Relaxed structures: Pm-3m NdZn(110) on Pbca HfO2(011)

3 cells of NdZn(110) on 1 of HfO2(011), with [1-10] along [100]; the film is strained by +2.7% and −2.5% in the plane and −0.5% along its normal. The learned potential PET-MAD placed the film on the substrate, for up to three pairs of terminations. DFT then relaxed up to 6 Å on each side of the interface, with the rest of the substrate held and the rest of the film rigid, and the same atoms of each slab alone.

The interface (32 Hf, 15 Nd, 64 O and 15 Zn atoms), relaxed in r2SCAN+rVV10:
126
Lattice="5.037 0 0 0 11.2489 0 0 0 44.8" pbc="T T F"
O 0.531 0.666 7.004
O 2.388 6.559 7.144
Hf 1.381 4.963 7.707
O 2.559 3.293 7.791
Hf 4.285 10.659 7.796
O 0.095 3.296 7.909
O 0.124 8.842 7.942
O 2.68 9.297 8.084
O 4.642 5.66 8.351
Hf 3.68 7.471 8.393
Hf 1.297 1.777 8.492
O 3.07 0.688 8.716
Hf 3.849 3.843 9.384
O 2.065 5.073 9.542
O 0.369 11.083 9.485
Hf 1.353 9.248 9.688
O 0.064 2.301 10.247
O 2.563 7.576 10.169
O 0.026 7.657 10.153
O 2.558 2.433 10.425
Hf 3.752 0.721 10.737
O 3.097 10.027 10.678
O 4.475 5.002 11.015
Hf 1.214 6.138 11.083
Hf 3.833 8.391 11.77
O 0.644 9.457 11.761
Hf 1.23 2.569 12.085
O 1.879 4.489 12.198
O 2.506 0.842 12.4
O 5.025 0.785 12.508
O 2.506 6.882 12.617
O 5.025 6.825 12.726
O 4.375 3.171 12.944
Hf 3.749 5.109 13.024
O 3.181 9.522 13.324
Hf 1.288 10.563 13.348
Hf 3.749 1.519 14.088
O 1.856 2.561 14.111
Hf 1.288 6.974 14.412
O 0.662 8.912 14.491
O 0.012 5.258 14.71
O 2.531 5.201 14.818
O 0.012 0.049 14.927
O 2.531 11.241 15.036
O 3.181 7.588 15.254
Hf 3.807 9.525 15.334
O 4.375 2.689 15.634
Hf 1.23 3.731 15.658
Hf 3.807 5.936 16.398
O 0.662 6.977 16.422
Hf 1.23 0.142 16.722
O 1.856 2.079 16.801
O 2.506 9.674 17.02
O 5.025 9.617 17.128
O 2.506 4.465 17.237
O 5.025 4.408 17.346
O 4.375 0.755 17.564
Hf 3.749 2.692 17.643
O 3.181 7.105 17.944
Hf 1.288 8.147 17.968
O 1.856 0.144 18.731
Hf 3.749 10.352 18.708
Hf 1.288 4.558 19.032
O 0.662 6.495 19.111
O 0.012 2.841 19.33
O 2.531 2.785 19.438
O 0.012 8.881 19.547
O 2.538 8.82 19.653
O 3.179 5.164 19.872
Hf 3.813 7.095 19.942
O 4.371 0.277 20.257
Hf 1.222 1.303 20.277
Hf 3.805 3.527 21.027
O 0.64 4.566 21.105
Hf 1.239 8.97 21.325
O 1.868 10.904 21.403
O 2.511 7.226 21.623
O 0.014 7.218 21.68
O 2.495 2.048 21.888
O 5.015 1.996 21.979
O 4.439 9.634 22.223
Hf 3.736 0.286 22.304
O 3.101 4.608 22.591
Hf 1.315 5.769 22.665
Hf 3.778 7.871 23.261
O 1.857 8.915 23.353
Hf 1.318 2.091 23.644
O 2.432 0.315 23.989
O 0.628 3.999 24.02
O 5.026 6.433 24.042
O 4.957 0.554 24.062
O 2.589 6.454 24.321
Hf 3.843 4.786 24.552
Hf 1.022 10.126 24.694
O 2.901 2.926 24.759
O 4.338 9.046 24.834
Nd 3.57 1.003 26.024
Nd 3.401 7.855 26.576
Nd 1.537 3.858 26.765
Zn 4.018 5.039 27.411
Zn 1.37 9.81 27.383
Zn 0.982 0.991 27.482
Zn 2.241 5.115 29.513
Zn 2.117 8.592 29.483
Nd 4.4 10.516 29.515
Zn 2.051 1.307 29.633
Nd 4.532 3.04 29.598
Nd 4.727 6.839 29.678
Zn 4.581 1.286 32.213
Nd 2.063 3.161 32.213
Zn 4.581 5.036 32.213
Nd 2.063 6.911 32.213
Zn 4.581 8.786 32.213
Nd 2.063 10.66 32.213
Nd 4.582 3.154 34.76
Nd 4.582 6.903 34.76
Nd 4.582 10.653 34.76
Zn 2.062 1.286 35.166
Zn 2.062 5.035 35.166
Zn 2.062 8.785 35.166
Zn 4.584 1.289 37.266
Zn 4.584 5.039 37.266
Zn 4.584 8.788 37.266
Nd 2.065 3.166 37.663
Nd 2.065 6.915 37.663
Nd 2.065 10.665 37.663

The strained slab of Pm-3m NdZn(110) alone (15 Nd and 15 Zn atoms), relaxed in r2SCAN+rVV10:
30
Lattice="5.037 0 0 0 11.2489 0 0 0 24" pbc="T T F"
Nd 2.657 3.741 6.883
Nd 2.657 7.491 6.883
Nd 2.657 11.24 6.883
Zn 0.139 1.866 7.029
Zn 0.139 5.616 7.029
Zn 0.139 9.366 7.029
Zn 2.657 1.866 9.321
Zn 2.657 5.616 9.321
Zn 2.657 9.366 9.321
Nd 0.139 3.74 9.471
Nd 0.139 7.49 9.472
Nd 0.139 11.24 9.472
Zn 0.138 1.867 11.985
Nd 2.656 3.742 11.985
Zn 0.138 5.617 11.985
Nd 2.656 7.492 11.985
Zn 0.138 9.367 11.985
Nd 2.656 11.241 11.985
Nd 0.138 3.735 14.531
Nd 0.138 7.485 14.531
Nd 0.138 11.234 14.531
Zn 2.656 1.867 14.937
Zn 2.656 5.617 14.937
Zn 2.656 9.366 14.937
Zn 0.141 1.87 17.037
Zn 0.141 5.62 17.037
Zn 0.141 9.369 17.037
Nd 2.659 3.747 17.434
Nd 2.659 7.496 17.434
Nd 2.659 11.246 17.434
